Relaxed structures from a DFT study of these cases:
- off-center C on W's site in W (Im-3m)
- interstitial C in W (Im-3m)

They can include metastable forms and reference structures, such as a clean host or a free molecule. Learned potentials proposed many of the starting structures, and made any amorphous part.

A periodic cell (1 C and 216 W atoms), relaxed in r2SCAN:
217
Lattice="-9.507 9.507 9.507 9.507 -9.507 9.507 9.507 9.507 -9.507" pbc="T T T"
W 7.926 7.926 -7.92
W 6.341 6.341 -6.34
W 9.507 6.334 -6.332
W 12.676 6.334 -6.332
W 6.334 9.507 -6.332
W 9.479 9.479 -6.282
W 6.334 12.676 -6.332
W 11.091 4.751 -4.75
W 4.751 11.091 -4.75
W 7.911 7.911 -4.739
W 11.091 7.911 -4.726
W 7.911 11.091 -4.726
W 6.335 6.335 -3.167
W 9.504 6.33 -3.16
W 12.679 6.33 -3.16
W 6.33 9.504 -3.16
W 6.33 12.679 -3.16
W 9.5 9.5 -3.147
W 7.916 1.584 -1.585
W 11.091 1.584 -1.584
W 14.267 1.584 -1.585
W 4.75 4.75 -1.587
W 7.918 4.748 -1.583
W 11.091 4.748 -1.582
W 1.584 7.916 -1.585
W 4.748 7.918 -1.583
W 7.916 7.916 -1.579
W 11.091 7.916 -1.576
W 1.584 11.091 -1.584
W 4.748 11.091 -1.582
W 7.916 11.091 -1.576
W 1.584 14.267 -1.585
W 0.032 0.032 0
W 3.137 0.032 0
W 6.321 0.005 0
W 9.502 0.003 0
W 12.681 0.003 0
W 15.862 0.005 0
C 1.584 1.584 0
W 0.032 3.137 0
W 3.137 3.137 0
W 6.321 3.164 0
W 9.502 3.166 0
W 12.681 3.166 0
W 0.005 6.321 0
W 3.164 6.321 0
W 6.331 6.331 0
W 9.503 6.33 0
W 12.68 6.33 0
W 0.003 9.502 0
W 3.166 9.502 0
W 6.33 9.503 0
W 9.503 9.503 0
W 0.003 12.681 0
W 3.166 12.681 0
W 6.33 12.68 0
W 0.005 15.862 0
W 1.584 -1.585 1.61
W 4.75 -1.581 1.587
W 7.918 -1.579 1.583
W 11.091 -1.579 1.582
W 14.265 -1.579 1.583
W -1.585 1.584 1.61
W 4.754 1.584 1.61
W 7.916 1.584 1.585
W 11.091 1.584 1.584
W 14.267 1.584 1.585
W -1.581 4.75 1.587
W 4.75 4.75 1.587
W 7.918 4.748 1.583
W 11.091 4.748 1.582
W 1.584 4.754 1.61
W -1.579 7.918 1.583
W 1.584 7.916 1.585
W 4.748 7.918 1.583
W 7.916 7.916 1.579
W 11.091 7.916 1.576
W -1.579 11.091 1.582
W 1.584 11.091 1.584
W 4.748 11.091 1.582
W 7.916 11.091 1.576
W -1.579 14.265 1.583
W 1.584 14.267 1.585
W 1.584 1.584 1.937
W 9.5 9.5 3.147
W 6.335 -3.166 3.167
W 9.504 -3.161 3.16
W 12.679 -3.161 3.16
W 3.197 -0.028 3.225
W 6.342 0 3.175
W 9.506 0.003 3.168
W 12.676 0.003 3.168
W -0.028 3.197 3.225
W 3.197 3.197 3.225
W 6.342 3.169 3.175
W 9.506 3.166 3.168
W 12.676 3.166 3.168
W -3.166 6.335 3.167
W 0 6.342 3.175
W 3.169 6.342 3.175
W 6.335 6.335 3.167
W 9.504 6.33 3.16
W 12.679 6.33 3.16
W -3.161 9.504 3.16
W 0.003 9.506 3.168
W 3.166 9.506 3.168
W 6.33 9.504 3.16
W -3.161 12.679 3.16
W 0.003 12.676 3.168
W 3.166 12.676 3.168
W 6.33 12.679 3.16
W 7.911 7.911 4.739
W 11.091 7.911 4.726
W 7.911 11.091 4.726
W 4.765 -1.596 4.768
W 7.924 -1.583 4.753
W 11.091 -1.582 4.75
W 14.258 -1.583 4.753
W 1.584 1.584 4.843
W 4.765 1.584 4.781
W 7.925 1.584 4.757
W 11.091 1.584 4.753
W -1.596 4.765 4.768
W 1.584 4.765 4.781
W 4.765 4.765 4.768
W 7.924 4.752 4.753
W 11.091 4.751 4.75
W 14.258 4.752 4.753
W -1.583 7.924 4.753
W 1.584 7.925 4.757
W 4.752 7.924 4.753
W -1.582 11.091 4.75
W 1.584 11.091 4.753
W 4.751 11.091 4.75
W -1.583 14.258 4.753
W 4.752 14.258 4.753
W 6.341 -3.172 6.34
W 9.507 -3.165 6.332
W 12.676 -3.165 6.332
W 6.346 -0.003 6.347
W 9.51 0 6.339
W 12.673 0 6.339
W 6.346 3.172 6.347
W 9.51 3.169 6.339
W 12.673 3.169 6.339
W -3.172 6.341 6.34
W -0.003 6.346 6.347
W 3.172 6.346 6.347
W 6.341 6.341 6.34
W 9.507 6.334 6.332
W 12.676 6.334 6.332
W -3.165 9.507 6.332
W 0 9.51 6.339
W 3.169 9.51 6.339
W 6.334 9.507 6.332
W 9.479 9.479 6.282
W -3.165 12.676 6.332
W 0 12.673 6.339
W 3.169 12.673 6.339
W 6.334 12.676 6.332
W 3.176 -0.007 6.36
W -0.007 3.176 6.36
W 3.176 3.176 6.36
W 4.758 -4.759 7.924
W 7.926 -4.757 7.92
W 11.091 -4.753 7.896
W 4.76 -1.591 7.928
W 7.928 -1.589 7.924
W 1.584 1.584 7.942
W 4.76 1.584 7.931
W 7.928 1.584 7.925
W -4.759 4.758 7.924
W -1.591 4.76 7.928
W 1.584 4.76 7.931
W 4.76 4.76 7.928
W 7.928 4.758 7.924
W -4.757 7.926 7.92
W -1.589 7.928 7.924
W 1.584 7.928 7.925
W 4.758 7.928 7.924
W 7.926 7.926 7.92
W -4.753 11.091 7.896
W 6.355 -6.343 9.507
W 6.345 -3.176 9.507
W 3.173 -0.004 9.507
W 6.346 -0.004 9.507
W -0.004 3.173 9.507
W 3.173 3.173 9.507
W 6.346 3.173 9.507
W -3.176 6.345 9.507
W -0.004 6.346 9.507
W 3.173 6.346 9.507
W 6.345 6.345 9.507
W -6.343 6.355 9.507
W 4.758 -4.759 11.09
W 4.76 -1.591 11.086
W 1.584 1.584 11.072
W 4.76 1.584 11.083
W -4.759 4.758 11.09
W -1.591 4.76 11.086
W 1.584 4.76 11.083
W 4.76 4.76 11.086
W 3.176 -0.007 12.654
W -0.007 3.176 12.654
W 3.176 3.176 12.654
W 4.765 -1.596 14.245
W 1.584 1.584 14.171
W 4.765 1.584 14.233
W -1.596 4.765 14.245
W 1.584 4.765 14.233
W 4.765 4.765 14.245
W 3.197 -0.028 15.789
W -0.028 3.197 15.789
W 3.197 3.197 15.789
W 1.584 1.584 17.077
W 1.584 -1.585 17.403
W -1.585 1.584 17.403

A periodic cell (1 C and 215 W atoms), relaxed in r2SCAN:
216
Lattice="-9.507 9.507 9.507 9.507 -9.507 9.507 9.507 9.507 -9.507" pbc="T T T"
W 6.348 9.5 -6.348
W 9.507 9.474 -6.341
W 4.76 7.921 -4.76
W 7.923 7.919 -4.75
W 11.09 7.919 -4.75
W 4.761 11.085 -4.761
W 4.756 14.256 -4.756
W 3.16 3.164 -3.16
W 6.332 3.165 -3.166
W 9.507 3.167 -3.167
W 12.682 3.165 -3.166
W 3.175 6.345 -3.175
W 6.337 6.334 -3.172
W 9.507 6.334 -3.169
W 12.677 6.334 -3.172
W 3.174 9.512 -3.174
W 6.341 9.505 -3.173
W 9.507 9.504 -3.177
W 3.173 12.679 -3.173
W 3.161 15.848 -3.161
W 4.733 1.583 -1.583
W 7.916 1.582 -1.582
W 11.098 1.582 -1.582
W 14.281 1.583 -1.583
W 1.604 4.778 -1.604
W 4.753 4.752 -1.584
W 7.921 4.75 -1.584
W 11.093 4.75 -1.584
W 1.588 7.932 -1.588
W 4.758 7.926 -1.588
W 7.924 7.921 -1.585
W 11.09 7.921 -1.585
W 1.587 11.092 -1.587
W 4.757 11.093 -1.587
W 1.584 14.251 -1.584
W 4.752 14.26 -1.584
W 1.579 17.421 -1.579
W 1.502 1.535 -1.502
W 9.507 -0.001 0
C 0 1.31 0
W 3.155 3.167 0
W 6.331 3.166 0
W 9.507 3.167 0
W 12.683 3.166 0
W 0 3.431 0
W 3.175 6.348 0
W 6.338 6.337 0
W 9.507 6.336 0
W 0 6.388 0
W 0 9.522 0
W 3.172 9.51 0
W 6.341 9.507 0
W 0 12.682 0
W 3.171 12.674 0
W 3.165 15.839 0
W 0 15.869 0
W -1.502 1.535 1.502
W 1.502 1.535 1.502
W 4.733 1.583 1.583
W 7.916 1.582 1.582
W 11.098 1.582 1.582
W 14.281 1.583 1.583
W -1.604 4.778 1.604
W 1.604 4.778 1.604
W 4.753 4.752 1.584
W 7.921 4.75 1.584
W 11.093 4.75 1.584
W -1.588 7.932 1.588
W 1.588 7.932 1.588
W 4.758 7.926 1.588
W 7.924 7.921 1.585
W 11.09 7.921 1.585
W -1.587 11.092 1.587
W 1.587 11.092 1.587
W 4.757 11.093 1.587
W -1.584 14.251 1.584
W 1.584 14.251 1.584
W 4.752 14.26 1.584
W -1.579 17.421 1.579
W 1.579 17.421 1.579
W 9.507 -3.17 3.169
W 3.159 -0.007 3.159
W 6.334 -0.002 3.166
W 9.507 0 3.166
W 12.68 -0.002 3.166
W -3.16 3.164 3.16
W 0 3.167 3.155
W 3.16 3.164 3.16
W 6.332 3.165 3.166
W 9.507 3.167 3.167
W 12.682 3.165 3.166
W -3.175 6.345 3.175
W 0 6.348 3.175
W 3.175 6.345 3.175
W 6.337 6.334 3.172
W 9.507 6.334 3.169
W 12.677 6.334 3.172
W -3.174 9.512 3.174
W 0 9.51 3.172
W 3.174 9.512 3.174
W 6.341 9.505 3.173
W 9.507 9.504 3.177
W -3.173 12.679 3.173
W 0 12.674 3.171
W 3.173 12.679 3.173
W -3.161 15.848 3.161
W 0 15.839 3.165
W 3.161 15.848 3.161
W 4.747 -1.586 4.747
W 7.919 -1.581 4.749
W 11.095 -1.581 4.749
W -1.583 1.583 4.733
W 1.583 1.583 4.733
W 4.746 1.578 4.746
W 7.92 1.586 4.75
W 11.094 1.586 4.75
W 7.923 -4.755 4.754
W 11.091 -4.755 4.754
W 4.751 4.749 4.751
W -1.584 4.752 4.753
W 1.584 4.752 4.753
W 7.923 4.753 4.755
W 11.091 4.753 4.755
W -4.76 7.921 4.76
W -1.588 7.926 4.758
W 1.588 7.926 4.758
W 4.76 7.921 4.76
W 7.923 7.919 4.75
W 11.09 7.919 4.75
W -4.761 11.085 4.761
W -1.587 11.093 4.757
W 1.587 11.093 4.757
W 4.761 11.085 4.761
W -4.756 14.256 4.756
W -1.584 14.26 4.752
W 1.584 14.26 4.752
W 4.756 14.256 4.756
W 6.347 -6.343 6.347
W 6.332 -3.162 6.332
W 9.507 -3.159 6.332
W 3.166 -0.002 6.334
W 6.333 0.005 6.333
W 9.507 0.003 6.335
W -3.166 3.165 6.332
W 0 3.166 6.331
W 3.166 3.165 6.332
W 6.334 3.172 6.334
W 9.507 3.167 6.336
W -3.172 6.334 6.337
W 0 6.337 6.338
W 3.172 6.334 6.337
W 6.346 6.341 6.346
W 9.507 6.332 6.342
W -6.348 9.5 6.348
W -3.173 9.505 6.341
W 0 9.507 6.341
W 3.173 9.505 6.341
W 6.348 9.5 6.348
W 9.507 9.474 6.341
W 9.507 -6.34 6.352
W 4.754 -4.755 7.923
W 7.903 -4.729 7.903
W 4.749 -1.581 7.919
W 7.919 -1.575 7.919
W -1.582 1.582 7.916
W 1.582 1.582 7.916
W 4.75 1.586 7.92
W 7.92 1.585 7.92
W 7.923 4.744 7.923
W -1.584 4.75 7.921
W 1.584 4.75 7.921
W 4.755 4.753 7.923
W -4.75 7.919 7.923
W -1.585 7.921 7.924
W 1.585 7.921 7.924
W 4.75 7.919 7.923
W 7.928 7.914 7.928
W 8.005 -7.972 8.005
W 6.352 -6.34 9.507
W 3.169 -3.17 9.507
W 6.332 -3.159 9.507
W 0 -0.001 9.507
W 3.166 0 9.507
W 6.335 0.003 9.507
W -3.167 3.167 9.507
W 0 3.167 9.507
W 3.167 3.167 9.507
W 6.336 3.167 9.507
W -3.169 6.334 9.507
W 0 6.336 9.507
W 3.169 6.334 9.507
W 6.342 6.332 9.507
W -6.341 9.474 9.507
W -3.177 9.504 9.507
W 3.177 9.504 9.507
W 6.341 9.474 9.507
W 4.754 -4.755 11.091
W 4.749 -1.581 11.095
W -1.582 1.582 11.098
W 1.582 1.582 11.098
W 4.75 1.586 11.094
W -1.584 4.75 11.093
W 1.584 4.75 11.093
W 4.755 4.753 11.091
W -4.75 7.919 11.09
W -1.585 7.921 11.09
W 1.585 7.921 11.09
W 4.75 7.919 11.09
W 3.166 -0.002 12.68
W -3.166 3.165 12.682
W 0 3.166 12.683
W 3.166 3.165 12.682
W -3.172 6.334 12.677
W 3.172 6.334 12.677
W -1.583 1.583 14.281
W 1.583 1.583 14.281
